Relaxed structures from a DFT study of these cases:
- a layer of atomic H on the Al/Rh-terminated RhAl(110) surface; 10.6 H atoms/nm²
- subsurface interstitial H under the Al/Rh-terminated RhAl(110) surface
- inward diffusion of H at the Al/Rh-terminated RhAl(110) surface
- outward diffusion of H at the Al/Rh-terminated RhAl(110) surface
- the transition state for diffusion of H into the Al/Rh-terminated RhAl(110) surface

They can include metastable forms, forms that only their symmetry keeps from distorting, and reference structures, such as a clean host or a free molecule. Many lattices were held, and may come from another functional. Learned potentials proposed many of the starting structures, and made any amorphous part.

A slab (36 Al, 8 H and 36 Rh atoms), relaxed in rev-vdW-DF2 with the first 24 atoms held:
80
Lattice="8.9631 0 0 -2.9877 8.4505 0 0 0 24.1" pbc="T T F"
Rh 4.482 0 5.5
Al 1.992 0.704 5.5
Rh -0.498 1.408 5.5
Al 5.975 2.113 5.5
Rh 3.486 2.817 5.5
Al 0.996 3.521 5.5
Rh -1.494 4.225 5.5
Al 4.979 4.929 5.5
Rh 2.49 5.634 5.5
Al 0 6.338 5.5
Rh -2.49 7.042 5.5
Al 3.984 7.746 5.5
Al 0 0 7.613
Rh 6.473 0.704 7.613
Al 3.984 1.408 7.613
Rh 1.494 2.113 7.613
Al -0.996 2.817 7.613
Rh 5.477 3.521 7.613
Al 2.988 4.225 7.613
Rh 0.498 4.929 7.613
Al -1.992 5.634 7.613
Rh 4.482 6.338 7.613
Al 1.992 7.042 7.613
Rh -0.498 7.746 7.613
Rh 4.486 0.001 9.718
Al 1.986 0.716 9.693
Rh 8.461 1.41 9.731
Al 5.971 2.112 9.704
Rh 3.478 2.82 9.732
Al 0.994 3.52 9.716
Rh -1.491 4.223 9.73
Al 4.977 4.93 9.707
Rh 2.489 5.631 9.738
Al 0.005 6.325 9.695
Rh -2.489 7.042 9.743
Al 3.981 7.744 9.706
Al 8.933 0.009 11.83
Rh 6.46 0.703 11.829
Al 3.982 1.424 11.837
Rh 1.49 2.103 11.847
Al 7.965 2.816 11.838
Rh 5.468 3.517 11.823
Al 6.956 5.608 11.83
Rh 4.481 6.336 11.842
Al 2.005 7.032 11.848
Rh -0.448 7.763 11.773
Al 2.978 4.221 11.852
Rh 0.498 4.938 11.853
H -1.304 7.468 13.158
Rh 4.457 0.001 13.916
Rh 8.458 1.4 13.918
Rh 3.484 2.819 13.941
Rh 7.455 4.229 13.914
Al 1.983 0.776 14.044
Al 5.962 2.109 13.958
Al 0.977 3.511 13.999
Al 4.948 4.9 13.979
Rh 2.492 5.622 13.972
Al 0.039 6.286 14.033
Rh 6.341 6.996 14.044
Al 3.93 7.745 13.982
Rh 6.404 0.696 16.009
Rh 5.433 3.492 16.017
Rh 1.405 2.095 16.105
Al 7.881 2.78 16.15
Rh 0.437 4.898 16.081
Rh 4.412 6.316 16.121
Al 1.943 7.066 16.147
Rh -0.542 7.732 16.061
Al 8.872 0.015 16.156
Al 3.976 1.403 16.181
Al 2.985 4.189 16.152
Al 6.893 5.563 16.15
H 2.291 0.819 17.119
H 1.372 3.682 17.132
H -0.504 6.167 17.114
H 3.441 5.946 17.386
H 5.404 6.718 17.367
H 7.007 0.956 17.503
H 6.055 3.69 17.514

A slab (36 Al, 8 H and 36 Rh atoms), relaxed in rev-vdW-DF2 with the first 24 atoms held:
80
Lattice="8.9631 0 0 -2.9877 8.4505 0 0 0 24.1" pbc="T T F"
Rh 4.482 0 5.5
Al 1.992 0.704 5.5
Rh -0.498 1.408 5.5
Al 5.975 2.113 5.5
Rh 3.486 2.817 5.5
Al 0.996 3.521 5.5
Rh -1.494 4.225 5.5
Al 4.979 4.929 5.5
Rh 2.49 5.634 5.5
Al 0 6.338 5.5
Rh -2.49 7.042 5.5
Al 3.984 7.746 5.5
Al 0 0 7.613
Rh 6.473 0.704 7.613
Al 3.984 1.408 7.613
Rh 1.494 2.113 7.613
Al -0.996 2.817 7.613
Rh 5.477 3.521 7.613
Al 2.988 4.225 7.613
Rh 0.498 4.929 7.613
Al -1.992 5.634 7.613
Rh 4.482 6.338 7.613
Al 1.992 7.042 7.613
Rh -0.498 7.746 7.613
Rh 4.481 0 9.731
Al 1.997 0.686 9.695
Rh -0.487 1.412 9.742
Al 5.978 2.115 9.703
Rh 3.476 2.815 9.74
Al 0.997 3.521 9.677
Rh -1.48 4.231 9.742
Al 4.976 4.927 9.703
Rh 2.48 5.63 9.743
Al -0.006 6.356 9.697
Rh 6.469 7.039 9.732
Al 3.982 7.745 9.704
Rh 6.474 0.701 11.828
Al 4.006 1.397 11.846
Rh 1.543 1.985 11.842
Al 7.934 2.806 11.834
Rh 5.476 3.522 11.821
Al 6.943 5.645 11.849
Rh 4.472 6.339 11.833
Al 5.962 8.423 11.848
H 0.991 3.519 11.875
Al 3.017 4.235 11.852
Rh 0.463 5.062 11.851
Al 2 7.068 11.853
Rh -0.508 7.743 11.863
Rh 4.485 0.009 13.938
Rh -0.481 1.418 13.906
Rh 3.486 2.813 13.928
Rh -1.482 4.228 13.905
Al 1.992 0.688 14.031
Al 5.981 2.114 13.958
Al 4.97 4.922 13.967
Rh 2.492 5.633 13.959
Al -0.011 6.358 14.022
Rh 6.433 7.026 13.966
Al 3.974 7.749 13.975
Al 0.995 3.518 14.052
Rh 6.433 0.706 16.002
Rh 5.447 3.503 15.998
Al 8.906 0.015 16.125
Rh 1.434 2.091 16.098
Al 3.001 4.196 16.131
Rh 0.46 4.919 16.077
Al 6.92 5.581 16.115
Rh 4.452 6.33 16.087
Al 1.966 7.069 16.139
Rh -0.521 7.743 16.09
Al 3.997 1.413 16.177
Al 7.905 2.788 16.15
H 2.334 0.828 17.135
H 1.375 3.683 17.122
H -0.494 6.168 17.124
H 5.444 6.722 17.333
H 3.492 5.975 17.358
H 7.12 1.013 17.459
H 6.158 3.731 17.458

A slab (36 Al, 8 H and 36 Rh atoms), relaxed in rev-vdW-DF2 with the first 24 atoms held:
80
Lattice="8.9631 0 0 -2.9877 8.4505 0 0 0 24.1" pbc="T T F"
Rh 4.482 0 5.5
Al 1.992 0.704 5.5
Rh -0.498 1.408 5.5
Al 5.975 2.113 5.5
Rh 3.486 2.817 5.5
Al 0.996 3.521 5.5
Rh -1.494 4.225 5.5
Al 4.979 4.929 5.5
Rh 2.49 5.634 5.5
Al 0 6.338 5.5
Rh -2.49 7.042 5.5
Al 3.984 7.746 5.5
Al 0 0 7.613
Rh 6.473 0.704 7.613
Al 3.984 1.408 7.613
Rh 1.494 2.113 7.613
Al -0.996 2.817 7.613
Rh 5.477 3.521 7.613
Al 2.988 4.225 7.613
Rh 0.498 4.929 7.613
Al -1.992 5.634 7.613
Rh 4.482 6.338 7.613
Al 1.992 7.042 7.613
Rh -0.498 7.746 7.613
Rh 4.48 0.004 9.734
Al 1.995 0.705 9.718
Rh -0.49 1.405 9.734
Al 5.98 2.113 9.705
Rh 3.491 2.814 9.73
Al 1.003 3.508 9.691
Rh 7.461 4.224 9.712
Al 4.98 4.932 9.707
Rh 2.49 5.634 9.742
Al -0.005 6.352 9.693
Rh -2.489 7.046 9.74
Al 3.985 7.745 9.708
Al 0.01 0.001 11.848
Rh 6.483 0.708 11.83
Rh 1.506 2.126 11.848
Al 7.967 2.802 11.828
Rh 5.49 3.521 11.826
Al 3.019 4.212 11.835
Rh 0.443 4.912 11.753
Al 6.954 5.644 11.842
Rh 4.472 6.339 11.847
Al 2.004 7.07 11.835
Al 3.983 1.409 11.851
Rh -0.494 7.738 11.861
H 1.354 5.226 13.095
Rh 4.506 0.003 13.93
Rh -0.475 1.416 13.919
Rh 3.513 2.835 13.944
Rh -1.457 4.234 13.903
Al 2.013 0.716 14.007
Al 5.994 2.119 13.961
Al 1.01 3.468 14.034
Al 5.028 4.929 13.979
Al -0.028 6.388 14.03
Rh 6.459 7.044 13.964
Al 4.012 7.775 13.989
Rh 2.609 5.671 14.069
Rh 6.456 0.718 16.017
Rh 5.483 3.511 16.011
Al 8.935 0.028 16.142
Rh 1.462 2.099 16.102
Rh 0.499 4.929 16.056
Al 6.959 5.593 16.125
Rh 4.518 6.349 16.128
Rh -0.483 7.764 16.09
Al 4.024 1.423 16.179
Al 7.938 2.8 16.15
Al 3.046 4.204 16.176
Al 2.002 7.095 16.178
H 2.327 0.828 17.143
H 1.41 3.694 17.118
H -0.446 6.189 17.114
H 3.562 5.97 17.399
H 5.522 6.739 17.37
H 7.063 0.986 17.508
H 6.195 3.735 17.472

A slab (36 Al, 8 H and 36 Rh atoms), relaxed in rev-vdW-DF2 with the first 24 atoms held:
80
Lattice="8.9631 0 0 -2.9877 8.4505 0 0 0 24.1" pbc="T T F"
Rh 4.482 0 5.5
Al 1.992 0.704 5.5
Rh -0.498 1.408 5.5
Al 5.975 2.113 5.5
Rh 3.486 2.817 5.5
Al 0.996 3.521 5.5
Rh -1.494 4.225 5.5
Al 4.979 4.929 5.5
Rh 2.49 5.634 5.5
Al 0 6.338 5.5
Rh -2.49 7.042 5.5
Al 3.984 7.746 5.5
Al 0 0 7.613
Rh 6.473 0.704 7.613
Al 3.984 1.408 7.613
Rh 1.494 2.113 7.613
Al -0.996 2.817 7.613
Rh 5.477 3.521 7.613
Al 2.988 4.225 7.613
Rh 0.498 4.929 7.613
Al -1.992 5.634 7.613
Rh 4.482 6.338 7.613
Al 1.992 7.042 7.613
Rh -0.498 7.746 7.613
Al 1.991 0.704 9.689
Rh -0.489 1.408 9.74
Al 5.974 2.11 9.703
Rh 3.479 2.813 9.737
Al 0.991 3.539 9.692
Rh -1.493 4.226 9.729
Al 4.979 4.929 9.703
Rh 2.494 5.636 9.731
Al 0.006 6.322 9.697
Rh -2.482 7.046 9.743
Al 3.984 7.748 9.703
Rh 1.481 8.448 9.743
Rh 6.471 0.702 11.829
Al 4.012 1.42 11.84
Rh 1.46 2.225 11.833
Al 7.946 2.827 11.835
Rh 5.474 3.522 11.823
Al 6.959 5.61 11.847
Rh 4.48 6.334 11.833
Al 5.942 8.435 11.844
Al 2.997 4.246 11.852
Rh 0.508 4.933 11.851
Al 2.011 7.03 11.853
Rh -0.469 7.633 11.853
H 1.992 0.707 12.144
Rh 4.475 -0.001 13.924
Rh -0.481 1.418 13.908
Rh 3.484 2.814 13.929
Rh 7.47 4.221 13.921
Al 5.972 2.109 13.958
Al 0.992 3.529 14.021
Al 4.977 4.923 13.967
Rh 2.507 5.636 13.974
Al 0.004 6.325 14.022
Rh 6.453 7.029 13.954
Al 3.983 7.748 13.972
Al 1.99 0.704 14.109
Rh 6.431 0.699 15.998
Rh 5.447 3.5 16.003
Al 8.905 0.013 16.123
Rh 1.427 2.1 16.113
Al 3.006 4.196 16.137
Rh 0.464 4.912 16.078
Al 6.925 5.579 16.116
Rh 4.464 6.33 16.087
Al 1.973 7.066 16.141
Rh -0.508 7.735 16.105
Al 4 1.413 16.183
Al 7.902 2.786 16.153
H 2.327 0.828 17.145
H 1.391 3.699 17.132
H -0.489 6.151 17.131
H 5.453 6.718 17.337
H 3.502 5.969 17.357
H 7.07 0.977 17.478
H 6.095 3.703 17.491

A slab (36 Al, 8 H and 36 Rh atoms), relaxed in rev-vdW-DF2 with the first 24 atoms held:
80
Lattice="8.9631 0 0 -2.9877 8.4505 0 0 0 24.1" pbc="T T F"
Rh 4.482 0 5.5
Al 1.992 0.704 5.5
Rh -0.498 1.408 5.5
Al 5.975 2.113 5.5
Rh 3.486 2.817 5.5
Al 0.996 3.521 5.5
Rh -1.494 4.225 5.5
Al 4.979 4.929 5.5
Rh 2.49 5.634 5.5
Al 0 6.338 5.5
Rh -2.49 7.042 5.5
Al 3.984 7.746 5.5
Al 0 0 7.613
Rh 6.473 0.704 7.613
Al 3.984 1.408 7.613
Rh 1.494 2.113 7.613
Al -0.996 2.817 7.613
Rh 5.477 3.521 7.613
Al 2.988 4.225 7.613
Rh 0.498 4.929 7.613
Al -1.992 5.634 7.613
Rh 4.482 6.338 7.613
Al 1.992 7.042 7.613
Rh -0.498 7.746 7.613
Al 1.992 0.704 9.709
Rh -0.495 1.408 9.729
Al 5.976 2.113 9.701
Rh 3.486 2.816 9.725
Al 0.998 3.522 9.71
Rh -1.488 4.229 9.731
Al 4.98 4.93 9.702
Rh 2.487 5.634 9.728
Al 0.001 6.338 9.713
Rh -2.488 7.042 9.734
Al 3.983 7.745 9.703
Rh 1.487 8.449 9.73
Rh 6.47 0.704 11.819
Al 3.98 1.407 11.833
Rh 1.503 2.114 11.831
Al -0.989 2.819 11.82
Rh 5.48 3.52 11.816
Al 2.99 4.219 11.83
Rh 0.513 4.936 11.85
Al -1.992 5.637 11.834
Rh 4.473 6.335 11.825
Al 1.987 7.047 11.834
Al -2.987 8.449 11.833
Rh -0.504 7.745 11.853
Rh 4.493 0.003 13.925
Rh -0.485 1.413 13.899
Al 5.982 2.113 13.933
Rh 3.498 2.825 13.923
Rh -1.483 4.226 13.898
Rh 2.536 5.647 13.941
Rh 6.439 7.035 13.949
Al 1.999 0.706 13.979
Al 0.997 3.506 13.968
Al 4.992 4.921 13.951
Al -0.014 6.352 13.977
Al 3.984 7.76 13.957
H 1.934 5.463 15.537
Rh 6.471 0.725 15.994
Rh 5.484 3.499 15.991
Al 8.913 0.013 16.084
Al 4.002 1.418 16.15
Rh 1.477 2.112 16.055
Al 7.925 2.79 16.126
Rh 0.405 4.898 16.067
Al 6.916 5.596 16.083
Rh 4.463 6.331 16.075
Rh -0.478 7.755 16.059
Al 3.101 4.083 16.222
Al 1.974 7.234 16.241
H 1.512 0.555 17.094
H 1.429 3.658 17.106
H -0.494 6.212 17.091
H 3.449 5.912 17.311
H 5.44 6.716 17.331
H 7.125 1.024 17.466
H 6.12 3.668 17.486

A slab (36 Al, 8 H and 36 Rh atoms), relaxed in rev-vdW-DF2 with the first 24 atoms held:
80
Lattice="8.9631 0 0 -2.9877 8.4505 0 0 0 24.1" pbc="T T F"
Rh 4.482 0 5.5
Al 1.992 0.704 5.5
Rh -0.498 1.408 5.5
Al 5.975 2.113 5.5
Rh 3.486 2.817 5.5
Al 0.996 3.521 5.5
Rh -1.494 4.225 5.5
Al 4.979 4.929 5.5
Rh 2.49 5.634 5.5
Al 0 6.338 5.5
Rh -2.49 7.042 5.5
Al 3.984 7.746 5.5
Al 0 0 7.613
Rh 6.473 0.704 7.613
Al 3.984 1.408 7.613
Rh 1.494 2.113 7.613
Al -0.996 2.817 7.613
Rh 5.477 3.521 7.613
Al 2.988 4.225 7.613
Rh 0.498 4.929 7.613
Al -1.992 5.634 7.613
Rh 4.482 6.338 7.613
Al 1.992 7.042 7.613
Rh -0.498 7.746 7.613
Al 1.992 0.704 9.709
Rh -0.495 1.409 9.727
Al 5.976 2.112 9.702
Rh 3.49 2.819 9.729
Al 0.998 3.522 9.708
Rh -1.49 4.228 9.733
Al 4.98 4.93 9.703
Rh 2.488 5.633 9.731
Al 0.001 6.337 9.711
Rh -2.488 7.041 9.73
Al 3.982 7.746 9.701
Rh 1.487 8.448 9.729
Rh 6.466 0.703 11.815
Al 3.978 1.407 11.83
Rh 1.502 2.115 11.829
Al -0.99 2.82 11.824
Rh 5.485 3.525 11.835
Al 2.986 4.223 11.841
Rh 0.511 4.934 11.842
Al -1.988 5.635 11.837
Rh 4.473 6.334 11.823
Al 1.986 7.042 11.839
Rh -0.505 7.742 11.847
Al 5.975 8.449 11.823
Rh 4.483 0.006 13.919
Rh -0.497 1.411 13.89
Al 5.972 2.113 13.939
Rh 3.489 2.814 13.924
Rh -1.441 4.237 13.938
Al 4.975 4.922 13.948
Rh 6.436 7.031 13.933
Al 3.973 7.75 13.942
Al 1.988 0.704 13.968
Al 1.008 3.514 13.977
Rh 2.494 5.636 13.963
Al 0.002 6.35 13.979
Rh 6.439 0.703 15.983
Rh 1.484 2.101 16.04
Rh 5.444 3.505 15.983
Rh -0.499 7.763 16.038
Al 8.902 0.011 16.067
Al 7.866 2.761 16.074
Al 3.005 4.195 16.108
Rh 0.492 4.929 16.149
Al 6.894 5.589 16.051
Rh 4.467 6.342 16.061
Al 1.981 7.085 16.104
Al 3.986 1.41 16.179
H 0.43 3.306 17.04
H -0.572 6.159 17.037
H 1.522 0.535 17.092
H 5.483 6.738 17.291
H 7.168 1.021 17.424
H 6.257 3.764 17.395
H 1.442 5.253 17.419
H 3.554 5.997 17.357

A slab (36 Al, 8 H and 36 Rh atoms), relaxed in rev-vdW-DF2 with the first 24 atoms held:
80
Lattice="8.9631 0 0 -2.9877 8.4505 0 0 0 24.1" pbc="T T F"
Rh 4.482 0 5.5
Al 1.992 0.704 5.5
Rh -0.498 1.408 5.5
Al 5.975 2.113 5.5
Rh 3.486 2.817 5.5
Al 0.996 3.521 5.5
Rh -1.494 4.225 5.5
Al 4.979 4.929 5.5
Rh 2.49 5.634 5.5
Al 0 6.338 5.5
Rh -2.49 7.042 5.5
Al 3.984 7.746 5.5
Al 0 0 7.613
Rh 6.473 0.704 7.613
Al 3.984 1.408 7.613
Rh 1.494 2.113 7.613
Al -0.996 2.817 7.613
Rh 5.477 3.521 7.613
Al 2.988 4.225 7.613
Rh 0.498 4.929 7.613
Al -1.992 5.634 7.613
Rh 4.482 6.338 7.613
Al 1.992 7.042 7.613
Rh -0.498 7.746 7.613
Al 1.99 0.703 9.709
Rh -0.495 1.408 9.729
Al 5.976 2.112 9.7
Rh 3.484 2.816 9.726
Al 0.997 3.522 9.709
Rh -1.487 4.229 9.73
Al 4.98 4.93 9.702
Rh 2.487 5.634 9.73
Al 0 6.338 9.713
Rh -2.488 7.042 9.733
Al 3.983 7.745 9.703
Rh 1.487 8.448 9.731
Rh 6.471 0.703 11.819
Al 3.979 1.407 11.832
Rh 1.499 2.112 11.833
Al -0.992 2.818 11.822
Rh 5.479 3.52 11.813
Al 2.989 4.218 11.829
Al 6.97 5.635 11.835
Rh 4.475 6.336 11.827
Al 1.986 7.046 11.832
Al 5.974 8.449 11.834
Rh 0.51 4.935 11.85
Rh -0.509 7.744 11.852
Rh 4.488 0.003 13.92
Rh -0.489 1.415 13.902
Al 5.98 2.111 13.932
Rh 3.498 2.824 13.921
Rh -1.49 4.222 13.902
Rh 2.531 5.644 13.938
Rh 6.441 7.033 13.95
Al 1.992 0.708 13.982
Al 0.994 3.505 13.969
Al 4.989 4.92 13.952
Al -0.016 6.348 13.973
Al 3.983 7.759 13.958
H 1.912 5.452 15.518
Rh 6.462 0.719 15.997
Rh 5.484 3.496 16.001
Al 8.924 0.016 16.1
Al 4.007 1.417 16.135
Rh 1.451 2.106 16.06
Al 7.921 2.781 16.145
Rh 0.394 4.895 16.073
Al 6.907 5.599 16.096
Rh 4.453 6.328 16.069
Rh -0.504 7.743 16.061
Al 3.104 4.087 16.212
Al 1.969 7.227 16.228
H 2.313 0.818 17.1
H 1.428 3.669 17.094
H -0.508 6.226 17.11
H 3.425 5.919 17.297
H 5.417 6.712 17.332
H 7.055 0.984 17.495
H 6.01 3.632 17.535

A slab (36 Al, 8 H and 36 Rh atoms), relaxed in rev-vdW-DF2 with the first 24 atoms held:
80
Lattice="8.9631 0 0 -2.9877 8.4505 0 0 0 24.1" pbc="T T F"
Rh 4.482 0 5.5
Al 1.992 0.704 5.5
Rh -0.498 1.408 5.5
Al 5.975 2.113 5.5
Rh 3.486 2.817 5.5
Al 0.996 3.521 5.5
Rh -1.494 4.225 5.5
Al 4.979 4.929 5.5
Rh 2.49 5.634 5.5
Al 0 6.338 5.5
Rh -2.49 7.042 5.5
Al 3.984 7.746 5.5
Al 0 0 7.613
Rh 6.473 0.704 7.613
Al 3.984 1.408 7.613
Rh 1.494 2.113 7.613
Al -0.996 2.817 7.613
Rh 5.477 3.521 7.613
Al 2.988 4.225 7.613
Rh 0.498 4.929 7.613
Al -1.992 5.634 7.613
Rh 4.482 6.338 7.613
Al 1.992 7.042 7.613
Rh -0.498 7.746 7.613
Al 1.991 0.704 9.708
Rh -0.494 1.408 9.729
Al 5.976 2.112 9.7
Rh 3.485 2.816 9.726
Al 0.998 3.522 9.709
Rh -1.488 4.229 9.73
Al 4.979 4.93 9.703
Rh 2.489 5.634 9.73
Al 0 6.338 9.712
Rh -2.489 7.041 9.734
Al 3.983 7.746 9.703
Rh 1.487 8.448 9.731
Rh 6.472 0.703 11.817
Al 3.981 1.406 11.834
Rh 1.503 2.113 11.833
Al -0.99 2.819 11.82
Rh 5.477 3.521 11.816
Al 2.989 4.219 11.833
Rh 0.512 4.935 11.846
Al -1.992 5.634 11.833
Rh 4.474 6.335 11.831
Al 1.987 7.047 11.835
Rh -0.506 7.745 11.85
Al -2.988 8.449 11.83
Rh 4.493 0.005 13.926
Rh -0.488 1.416 13.899
Al 5.981 2.113 13.931
Rh 3.5 2.82 13.927
Rh -1.484 4.222 13.902
Rh 2.523 5.645 13.939
Rh 6.444 7.033 13.942
Al 1.995 0.704 13.976
Al 1.001 3.508 13.966
Al 4.987 4.919 13.955
Al -0.011 6.349 13.969
Al 3.982 7.76 13.958
H 1.979 5.456 15.579
Rh 6.467 0.725 15.995
Rh 5.49 3.504 15.999
Al 8.932 0.014 16.081
Al 4.008 1.418 16.149
Rh 1.481 2.114 16.06
Al 7.918 2.78 16.116
Rh 0.45 4.911 16.065
Al 6.919 5.603 16.08
Rh 4.462 6.336 16.069
Rh -0.506 7.736 16.058
Al 3.094 4.07 16.239
Al 1.971 7.233 16.244
H 2.308 0.821 17.105
H 0.558 3.31 17.111
H -0.501 6.214 17.1
H 3.461 5.96 17.318
H 5.433 6.713 17.326
H 7.123 1.022 17.466
H 6.156 3.698 17.481

A slab (36 Al, 8 H and 36 Rh atoms), relaxed in rev-vdW-DF2 with the first 24 atoms held:
80
Lattice="8.9631 0 0 -2.9877 8.4505 0 0 0 24.1" pbc="T T F"
Rh 4.482 0 5.5
Al 1.992 0.704 5.5
Rh -0.498 1.408 5.5
Al 5.975 2.113 5.5
Rh 3.486 2.817 5.5
Al 0.996 3.521 5.5
Rh -1.494 4.225 5.5
Al 4.979 4.929 5.5
Rh 2.49 5.634 5.5
Al 0 6.338 5.5
Rh -2.49 7.042 5.5
Al 3.984 7.746 5.5
Al 0 0 7.613
Rh 6.473 0.704 7.613
Al 3.984 1.408 7.613
Rh 1.494 2.113 7.613
Al -0.996 2.817 7.613
Rh 5.477 3.521 7.613
Al 2.988 4.225 7.613
Rh 0.498 4.929 7.613
Al -1.992 5.634 7.613
Rh 4.482 6.338 7.613
Al 1.992 7.042 7.613
Rh -0.498 7.746 7.613
Rh 4.483 0 9.722
Al 1.987 0.716 9.694
Rh 8.462 1.41 9.731
Al 5.972 2.112 9.704
Rh 3.481 2.82 9.732
Al 0.995 3.521 9.715
Rh -1.49 4.224 9.731
Al 4.979 4.93 9.705
Rh 2.489 5.631 9.737
Al 0.005 6.326 9.696
Rh -2.487 7.043 9.741
Al 3.981 7.744 9.706
Al 8.937 0.009 11.829
Rh 6.461 0.705 11.828
Al 3.984 1.424 11.838
Rh 1.496 2.105 11.844
Al -0.994 2.818 11.835
Rh 5.471 3.517 11.825
Al 6.96 5.612 11.829
Rh 4.483 6.336 11.836
Al 2.007 7.033 11.848
Rh -0.45 7.762 11.782
Al 2.981 4.223 11.85
Rh 0.502 4.94 11.853
H -1.254 7.488 13.206
Rh 4.466 0.001 13.919
Rh 8.466 1.401 13.914
Rh 3.487 2.824 13.939
Rh 7.464 4.231 13.911
Al 1.996 0.786 14.046
Al 5.967 2.11 13.958
Al 0.983 3.514 13.996
Al 4.958 4.905 13.974
Rh 2.504 5.626 13.974
Al 0.053 6.284 14.04
Rh 6.352 7.003 14.033
Al 3.939 7.749 13.975
Rh 6.418 0.702 16.006
Rh 5.441 3.496 16.013
Al 8.867 0.018 16.136
Rh 1.439 2.108 16.099
Al 7.892 2.788 16.133
Rh 0.445 4.895 16.085
Al 6.91 5.561 16.136
Rh 4.433 6.323 16.116
Al 1.959 7.065 16.15
Rh -0.498 7.746 16.063
Al 3.976 1.407 16.193
Al 2.995 4.194 16.156
H 1.501 0.546 17.11
H 1.39 3.686 17.143
H -0.483 6.162 17.104
H 3.467 5.947 17.384
H 5.439 6.731 17.354
H 7.096 0.993 17.47
H 6.074 3.694 17.506

A slab (36 Al, 8 H and 36 Rh atoms), relaxed in rev-vdW-DF2 with the first 24 atoms held:
80
Lattice="8.9631 0 0 -2.9877 8.4505 0 0 0 24.1" pbc="T T F"
Rh 4.482 0 5.5
Al 1.992 0.704 5.5
Rh -0.498 1.408 5.5
Al 5.975 2.113 5.5
Rh 3.486 2.817 5.5
Al 0.996 3.521 5.5
Rh -1.494 4.225 5.5
Al 4.979 4.929 5.5
Rh 2.49 5.634 5.5
Al 0 6.338 5.5
Rh -2.49 7.042 5.5
Al 3.984 7.746 5.5
Al 0 0 7.613
Rh 6.473 0.704 7.613
Al 3.984 1.408 7.613
Rh 1.494 2.113 7.613
Al -0.996 2.817 7.613
Rh 5.477 3.521 7.613
Al 2.988 4.225 7.613
Rh 0.498 4.929 7.613
Al -1.992 5.634 7.613
Rh 4.482 6.338 7.613
Al 1.992 7.042 7.613
Rh -0.498 7.746 7.613
Al 1.991 0.703 9.713
Rh -0.498 1.408 9.727
Al 5.974 2.112 9.701
Rh 3.484 2.816 9.727
Al 0.997 3.522 9.71
Rh -1.488 4.228 9.728
Al 4.978 4.93 9.701
Rh 2.485 5.633 9.729
Al 0.001 6.338 9.715
Rh -2.485 7.043 9.729
Al 3.98 7.745 9.702
Rh 1.486 8.447 9.733
Al 8.961 0.003 11.823
Rh 6.467 0.704 11.82
Al 3.975 1.403 11.834
Rh 1.496 2.114 11.831
Al -0.993 2.818 11.823
Rh 5.476 3.518 11.814
Al 2.985 4.226 11.835
Rh 0.508 4.933 11.848
Al -1.991 5.63 11.824
Rh 4.476 6.337 11.816
Al 1.988 7.04 11.845
Rh -0.507 7.742 11.864
Rh 4.486 0.007 13.925
Rh -0.491 1.406 13.901
Al 5.973 2.111 13.935
Rh 3.489 2.819 13.915
Rh -1.496 4.231 13.904
Al 4.97 4.915 13.944
Rh 6.403 7.019 13.924
Al 2 0.716 13.991
Al 0.995 3.519 13.976
Rh 2.514 5.635 13.961
Al 0.016 6.335 13.99
Al 3.963 7.756 13.954
H -1.817 7.281 15.412
Rh 6.422 0.715 15.994
Rh 5.442 3.499 15.997
Rh 1.454 2.096 16.056
Al 7.912 2.8 16.093
Al 3.007 4.201 16.116
Rh 0.462 4.909 16.052
Rh 4.497 6.341 16.069
Al 2.027 7.039 16.122
Rh -0.353 7.792 16.123
Al 8.817 0.112 16.174
Al 3.993 1.457 16.172
Al 6.939 5.463 16.182
H 1.471 0.559 17.099
H 1.435 3.699 17.106
H -0.482 6.148 17.1
H 5.585 6.758 17.26
H 3.554 6 17.358
H 7.111 1.005 17.461
H 5.869 3.639 17.56
